Relaxed surfaces of CuScAl4 (I4/mmm)

Miller indices refer to the conventional cell with roughly a = 4.0 Å, c = 46.4 Å. A slab's termination, or an adsorbate's site, needn't be the most stable one. Unless it was free, the lattice is the bulk crystal's, which may come from another functional.

A (1 1 12) slab (80 Al, 20 Cu and 20 Sc atoms), relaxed in r2SCAN:
120
Lattice="5.7028 0 0 2.8514 28.8741 0 0 0 24.4976" pbc="T T F"
Al 1.358 1.316 7.41
Al 4.344 1.316 7.41
Al 2.851 3.961 7.372
Al 1.449 6.41 7.399
Al 4.254 6.41 7.399
Sc 5.703 3.898 7.502
Al 5.703 18.453 7.519
Al 4.289 20.913 7.528
Al 7.117 20.913 7.528
Al 4.218 15.842 7.575
Al 7.188 15.842 7.575
Cu 2.851 28.01 7.64
Sc 2.851 9.024 7.677
Sc 2.851 18.393 7.683
Al 2.851 23.56 7.661
Al 4.256 26.002 7.708
Al 7.15 26.002 7.708
Cu 5.703 28.194 7.718
Al 5.703 9.334 7.768
Cu 2.851 13.688 7.819
Sc 5.703 23.455 7.79
Al 1.421 11.678 7.926
Al 4.282 11.678 7.926
Cu 5.703 13.838 7.931
Al 4.284 28.548 9.727
Al 7.122 28.548 9.727
Sc 2.851 2.223 9.837
Al 5.703 2.195 9.792
Al 1.448 4.754 9.795
Al 4.255 4.754 9.795
Sc 5.703 7.271 9.842
Cu 5.703 26.344 9.837
Al 2.851 7.245 9.873
Al 1.429 14.153 9.941
Al 4.274 14.153 9.941
Al 2.851 16.686 9.961
Sc 5.703 16.716 9.999
Al 4.293 19.264 9.968
Al 7.113 19.264 9.968
Al 5.703 21.735 10.022
Sc 2.851 21.78 10.05
Cu 2.851 26.49 10.001
Al 1.444 9.858 10.13
Al 4.259 9.858 10.13
Cu 5.703 11.99 10.07
Al 4.28 24.315 10.125
Al 7.126 24.315 10.125
Cu 2.851 12.017 10.157
Al 4.273 26.838 12.039
Al 7.133 26.838 12.039
Al 2.851 0.496 12.127
Cu 2.851 24.642 12.147
Sc 5.703 0.505 12.151
Al 1.424 3.031 12.166
Al 4.279 3.031 12.166
Sc 2.851 5.534 12.169
Al 5.703 5.572 12.187
Cu 2.851 10.29 12.249
Cu 5.703 10.29 12.249
Al 1.421 12.465 12.206
Al 4.282 12.465 12.206
Al 1.421 8.115 12.291
Al 4.282 8.115 12.291
Sc 2.851 15.046 12.328
Al 5.703 15.008 12.311
Al 4.279 17.549 12.332
Al 7.127 17.549 12.332
Sc 5.703 20.074 12.347
Al 2.851 20.083 12.371
Cu 5.703 24.812 12.351
Al 4.282 22.615 12.459
Al 7.124 22.615 12.459
Cu 2.851 8.563 14.34
Cu 5.703 8.59 14.428
Al 1.444 10.722 14.368
Al 4.259 10.722 14.368
Al 4.274 25.139 14.373
Al 7.131 25.139 14.373
Sc 5.703 27.674 14.448
Al 1.41 1.316 14.529
Al 4.293 1.316 14.529
Al 2.851 3.893 14.536
Sc 5.703 3.863 14.499
Cu 5.703 22.963 14.497
Al 2.851 27.719 14.476
Al 1.429 6.427 14.557
Al 4.274 6.427 14.557
Al 2.851 13.334 14.624
Sc 5.703 13.309 14.656
Al 4.255 15.825 14.702
Al 7.15 15.825 14.702
Sc 2.851 18.357 14.66
Al 5.703 18.384 14.705
Cu 2.851 23.109 14.661
Al 4.271 20.906 14.77
Al 7.135 20.906 14.77
Cu 5.703 6.742 16.566
Al 1.421 8.901 16.572
Al 4.282 8.901 16.572
Cu 2.851 6.891 16.679
Al 5.703 11.245 16.729
Sc 2.851 25.999 16.708
Sc 2.851 2.187 16.815
Sc 2.851 11.556 16.82
Cu 2.851 21.26 16.78
Al 4.298 23.452 16.789
Al 7.107 23.452 16.789
Al 5.703 25.893 16.836
Al 1.485 4.738 16.922
Al 4.218 4.738 16.922
Cu 5.703 21.443 16.857
Al 5.703 2.127 16.978
Sc 5.703 16.682 16.996
Al 4.265 28.541 16.969
Al 7.14 28.541 16.969
Al 1.449 14.17 17.098
Al 4.254 14.17 17.098
Al 2.851 16.619 17.125
Al 4.344 19.264 17.087
Al 7.061 19.264 17.087

A (001) slab (16 Al, 4 Cu and 4 Sc atoms), relaxed in r2SCAN with the first 12 atoms held:
24
Lattice="4.0325 0 0 0 4.0325 0 0 0 36.0422" pbc="T T F"
Al 2.016 0 13.727
Al 0 2.016 13.727
Cu 2.016 2.016 15.202
Cu 0 0 15.437
Al 2.016 0 16.912
Al 0 2.016 16.912
Sc 0 0 18.987
Al 2.016 2.016 19.015
Al 2.016 0 21.072
Al 0 2.016 21.072
Sc 0 0 23.13
Al 2.016 2.016 23.189
Sc 2.016 2.016 7.473
Al 0 0 7.633
Al 2.016 0 9.556
Al 0 2.016 9.556
Sc 2.016 2.016 11.639
Al 0 0 11.655
Al 2.016 0 25.286
Al 0 2.016 25.286
Cu 0 0 26.792
Cu 2.016 2.016 26.941
Al 2.016 0 28.543
Al 0 2.016 28.543

A (118) slab (64 Al, 16 Cu and 16 Sc atoms), relaxed in r2SCAN:
96
Lattice="5.7028 0 0 2.8514 25.9057 0 0 0 25.0861" pbc="T T F"
Al 1.439 5.653 7.458
Al 4.264 5.653 7.458
Al 5.703 16.039 7.626
Al 2.851 3.298 7.696
Sc 2.851 16.198 7.669
Sc 5.703 3.263 7.905
Al 4.228 13.707 8.136
Al 7.178 13.707 8.136
Al 1.367 0.785 8.236
Al 4.335 0.785 8.236
Cu 2.851 11.631 8.731
Cu 5.703 11.779 8.805
Cu 2.851 24.631 8.889
Cu 5.703 24.795 8.965
Al 1.448 9.664 9.184
Al 4.255 9.664 9.184
Al 2.851 7.195 9.252
Al 4.291 22.657 9.26
Al 7.114 22.657 9.26
Sc 2.851 20.047 9.472
Al 5.703 20.269 9.475
Sc 5.703 7.115 9.581
Al 4.29 17.525 9.739
Al 7.115 17.525 9.739
Al 1.446 4.608 9.99
Al 4.257 4.608 9.99
Al 2.851 15.004 10.311
Sc 5.703 15.019 10.41
Sc 2.851 2.123 10.478
Al 5.703 2.073 10.456
Al 1.408 12.514 10.718
Al 4.294 12.514 10.718
Al 4.27 25.512 10.881
Al 7.136 25.512 10.881
Cu 5.703 10.369 11.209
Cu 5.703 23.403 11.304
Cu 2.851 10.559 11.372
Cu 2.851 23.423 11.392
Al 4.27 21.303 11.733
Al 7.136 21.303 11.733
Al 1.43 8.41 11.758
Al 4.273 8.41 11.758
Al 2.851 18.741 12.016
Sc 5.703 18.715 11.976
Sc 2.851 5.889 12.117
Al 5.703 5.889 12.141
Al 4.263 16.267 12.463
Al 7.142 16.267 12.463
Al 1.439 3.362 12.623
Al 4.263 3.362 12.623
Al 5.703 13.739 12.945
Sc 2.851 13.74 12.969
Al 2.851 0.888 13.071
Sc 5.703 0.914 13.11
Al 1.43 11.219 13.329
Al 4.273 11.219 13.329
Al 4.284 24.231 13.353
Al 7.121 24.231 13.353
Cu 2.851 9.07 13.714
Cu 5.703 22.111 13.694
Cu 2.851 22.131 13.782
Cu 5.703 9.259 13.877
Al 4.284 20.023 14.205
Al 7.121 20.023 14.205
Al 1.408 7.115 14.368
Al 4.294 7.115 14.368
Sc 2.851 17.506 14.608
Al 5.703 17.556 14.63
Sc 5.703 4.609 14.676
Al 2.851 4.625 14.775
Al 4.257 15.021 15.096
Al 7.149 15.021 15.096
Al 1.412 2.104 15.347
Al 4.29 2.104 15.347
Sc 5.703 12.514 15.505
Al 2.851 25.266 15.611
Sc 5.703 25.488 15.614
Al 2.851 12.433 15.834
Al 4.263 22.878 15.826
Al 7.143 22.878 15.826
Al 1.448 9.965 15.902
Al 4.255 9.965 15.902
Cu 2.851 20.74 16.121
Cu 5.703 20.904 16.197
Cu 5.703 7.85 16.281
Cu 2.851 7.998 16.355
Al 4.335 18.844 16.85
Al 7.07 18.844 16.85
Al 1.475 5.922 16.95
Al 4.228 5.922 16.95
Sc 5.703 16.366 17.181
Sc 2.851 3.431 17.417
Al 2.851 16.331 17.39
Al 5.703 3.59 17.46
Al 4.264 13.975 17.628
Al 7.142 13.975 17.628

A (101) slab (48 Al, 12 Cu and 12 Sc atoms), relaxed in r2SCAN with the first 26 atoms held:
72
Lattice="4.0325 0 0 -2.0162 23.3471 0 0 0 26.7693" pbc="T T F"
Al 0 19.078 11.285
Al 2.016 21.188 11.467
Cu 0 22.825 11.609
Al 0 1.114 11.751
Al 2.016 3.224 11.934
Al 0 5.333 12.117
Al 2.016 7.382 12.294
Al 0 9.478 12.476
Cu 2.016 11.181 12.624
Al 0 12.651 12.751
Sc 2.016 14.718 12.93
Al 0 16.796 13.11
Sc 2.016 18.845 13.288
Al 0 21.014 13.476
Cu 2.016 22.651 13.618
Al 2.016 0.94 13.76
Sc 0 3.109 13.948
Al 2.016 5.158 14.125
Sc 0 7.236 14.306
Al 2.016 9.303 14.485
Cu 0 10.773 14.612
Al 2.016 12.477 14.76
Al 0 14.572 14.941
Al 2.016 16.622 15.119
Al 0 18.73 15.302
Al 2.016 20.84 15.485
Al 2.016 21.831 7.514
Al 0 1.4 7.733
Cu 0 23.245 7.777
Al 2.016 3.518 7.882
Al 0 5.656 7.994
Al 2.016 7.728 8.192
Al 0 9.844 8.372
Cu 2.016 11.439 8.657
Al 0 12.869 8.685
Sc 2.016 15.01 8.8
Al 0 17.101 9.139
Sc 2.016 19.228 9.148
Al 0 21.398 9.502
Cu 2.016 23.099 9.741
Al 2.016 1.34 9.818
Sc 0 3.445 9.92
Al 2.016 5.495 10.09
Sc 0 7.547 10.262
Al 2.016 9.605 10.407
Cu 0 11.081 10.603
Al 2.016 12.806 10.697
Al 0 14.897 10.854
Al 2.016 16.969 11.032
Cu 0 22.478 15.525
Al 0 0.781 15.75
Al 2.016 2.876 15.999
Al 0 4.965 16.216
Al 2.016 7.029 16.39
Al 0 9.131 16.533
Cu 2.016 10.853 16.619
Al 0 12.318 16.815
Sc 2.016 14.365 16.961
Al 0 16.446 17.084
Sc 2.016 18.569 17.346
Al 0 20.784 17.518
Cu 2.016 22.313 17.455
Al 2.016 0.446 17.733
Sc 0 2.634 18.03
Al 2.016 4.789 18.123
Sc 0 6.916 18.434
Al 2.016 9.063 18.545
Cu 0 10.49 18.57
Al 2.016 12.068 18.86
Al 0 14.227 18.992
Al 2.016 16.243 19.18
Al 0 18.018 19.303
